Relaxed surfaces of SbHfAgSe4 (P4122)

Miller indices refer to the conventional cell with roughly a = 8.1 Å, c = 11.4 Å. A slab's termination, or an adsorbate's site, needn't be the most stable one. Unless it was free, the lattice is the bulk crystal's, which may come from another functional.

A (100) slab with CO added as an adsorbate (8 Ag, 1 C, 8 Hf, 1 O, 8 Sb and 32 Se atoms), relaxed in r2SCAN with the first 29 atoms held:
58
Lattice="8.1295 0 0 0 11.2998 0 0 0 31.2591" pbc="T T F"
Se 5.967 8.51 6.337
Se 2.273 8.423 6.433
Sb 5.991 5.96 6.512
Sb 0.374 8.734 8.146
Se 0.394 0.107 8.202
Se 7.801 5.582 8.344
Hf 4.081 8.681 8.277
Se 4.161 5.819 8.381
Ag 1.963 4.447 8.542
Se 4.162 11.239 8.473
Ag 6.453 0.212 9.793
Hf 2.126 0.033 10.133
Se 5.956 8.261 10.218
Se 2.172 8.643 10.209
Se 2.157 2.687 10.394
Se 6 2.932 10.398
Hf 6.043 5.674 10.401
Se 3.966 0.137 12.248
Se 4.123 5.494 12.227
Se 7.932 5.668 12.19
Se 0.272 11.265 12.167
Hf 4.108 2.819 12.287
Sb 8.079 2.85 12.305
Ag 6.139 9.851 12.301
Ag 2.01 7.078 12.37
Se 5.989 2.816 14.169
Se 2.168 2.873 14.152
Sb 2.1 0.076 14.3
Sb 6.03 5.726 14.459
Se 2.139 8.46 14.602
Se 5.961 8.521 14.614
Ag 6.121 1.426 16.393
Se 0.203 0.019 16.535
Ag 1.978 4.206 16.461
Se 4.155 5.794 16.513
Sb 0.051 8.505 16.459
Hf 4.028 8.478 16.484
Se 3.997 11.149 16.512
Se 7.846 5.618 16.607
Hf 2.081 0.016 18.347
Se 5.969 8.377 18.394
Se 2.128 8.577 18.367
Se 2.161 2.597 18.535
Se 5.942 3.007 18.535
Hf 5.974 5.713 18.622
Ag 1.671 5.863 18.979
Se 4.002 0.099 20.33
Se 3.953 5.552 20.302
Se 0.204 11.227 20.313
Hf 4.041 2.978 20.471
Sb 7.733 3.075 20.592
Se 7.717 5.757 20.558
Ag 6.2 9.654 20.703
Sb 2.081 0.214 22.107
Se 5.849 2.737 22.317
Se 2.147 2.756 22.395
C 5.882 8.536 22.46
O 5.652 7.94 23.387

A (100) slab (8 Ag, 8 Hf, 8 Sb and 32 Se atoms), relaxed in HSE06+D4 with the first 29 atoms held:
56
Lattice="8.1295 0 0 0 11.2998 0 0 0 31.2591" pbc="T T F"
Se 5.967 8.51 6.337
Se 2.273 8.423 6.433
Sb 5.991 5.96 6.512
Sb 0.374 8.734 8.146
Se 0.394 0.107 8.202
Se 7.801 5.582 8.344
Hf 4.081 8.681 8.277
Se 4.161 5.819 8.381
Ag 1.963 4.447 8.542
Se 4.162 11.239 8.473
Ag 6.453 0.212 9.793
Hf 2.126 0.033 10.133
Se 5.956 8.261 10.218
Se 2.172 8.643 10.209
Se 2.157 2.687 10.394
Se 6 2.932 10.398
Hf 6.043 5.674 10.401
Se 3.966 0.137 12.248
Se 4.123 5.494 12.227
Se 7.932 5.668 12.19
Se 0.272 11.265 12.167
Hf 4.108 2.819 12.287
Sb 8.079 2.85 12.305
Ag 6.139 9.851 12.301
Ag 2.01 7.078 12.37
Se 5.989 2.816 14.169
Se 2.168 2.873 14.152
Sb 2.1 0.076 14.3
Sb 6.03 5.726 14.459
Se 2.128 8.486 14.559
Se 5.97 8.501 14.577
Ag 6.127 1.384 16.33
Ag 1.968 4.242 16.378
Sb 0.058 8.502 16.402
Hf 4.023 8.467 16.41
Se 7.856 5.646 16.54
Se 4.146 5.8 16.455
Se 4.007 11.136 16.452
Se 0.192 11.297 16.484
Hf 2.084 0.039 18.257
Se 5.973 8.351 18.287
Se 2.127 8.607 18.294
Se 2.156 2.618 18.42
Se 5.925 3.03 18.401
Hf 5.987 5.708 18.536
Ag 1.659 5.969 18.976
Se 3.955 0.193 20.245
Se 3.965 5.6 20.201
Ag 6.147 10.094 20.155
Hf 4.028 3.04 20.338
Se 0.297 11.278 20.261
Sb 7.731 3.078 20.42
Se 7.694 5.735 20.483
Sb 2.105 0.351 22.073
Se 5.859 2.719 22.145
Se 2.128 2.887 22.247

A (100) slab with CO added as an adsorbate (8 Ag, 1 C, 8 Hf, 1 O, 8 Sb and 32 Se atoms), relaxed in HSE06+D4 with the first 29 atoms held:
58
Lattice="8.1295 0 0 0 11.2998 0 0 0 31.2591" pbc="T T F"
Se 5.967 8.51 6.337
Se 2.273 8.423 6.433
Sb 5.991 5.96 6.512
Sb 0.374 8.734 8.146
Se 0.394 0.107 8.202
Se 7.801 5.582 8.344
Hf 4.081 8.681 8.277
Se 4.161 5.819 8.381
Ag 1.963 4.447 8.542
Se 4.162 11.239 8.473
Ag 6.453 0.212 9.793
Hf 2.126 0.033 10.133
Se 5.956 8.261 10.218
Se 2.172 8.643 10.209
Se 2.157 2.687 10.394
Se 6 2.932 10.398
Hf 6.043 5.674 10.401
Se 3.966 0.137 12.248
Se 4.123 5.494 12.227
Se 7.932 5.668 12.19
Se 0.272 11.265 12.167
Hf 4.108 2.819 12.287
Sb 8.079 2.85 12.305
Ag 6.139 9.851 12.301
Ag 2.01 7.078 12.37
Se 5.989 2.816 14.169
Se 2.168 2.873 14.152
Sb 2.1 0.076 14.3
Sb 6.03 5.726 14.459
Se 2.129 8.482 14.566
Se 5.972 8.501 14.579
Ag 6.132 1.379 16.33
Ag 1.952 4.242 16.381
Sb 0.06 8.506 16.402
Hf 4.031 8.475 16.417
Se 4.004 11.138 16.438
Se 7.846 5.648 16.55
Se 4.135 5.804 16.454
Se 0.201 11.296 16.46
Hf 2.086 0.029 18.257
Se 5.97 8.384 18.304
Se 2.127 8.598 18.297
Se 2.151 2.603 18.416
Se 5.919 3.039 18.389
Hf 5.964 5.735 18.525
Ag 1.67 5.979 19.01
Se 3.997 0.124 20.207
Se 3.966 5.558 20.222
Se 0.197 11.268 20.177
Hf 4.031 2.983 20.33
Sb 7.716 3.071 20.403
Se 7.68 5.734 20.479
Ag 6.201 9.719 20.567
Sb 2.066 0.265 21.955
Se 5.861 2.68 22.138
Se 2.123 2.794 22.226
C 5.821 8.503 22.305
O 5.517 7.855 23.165
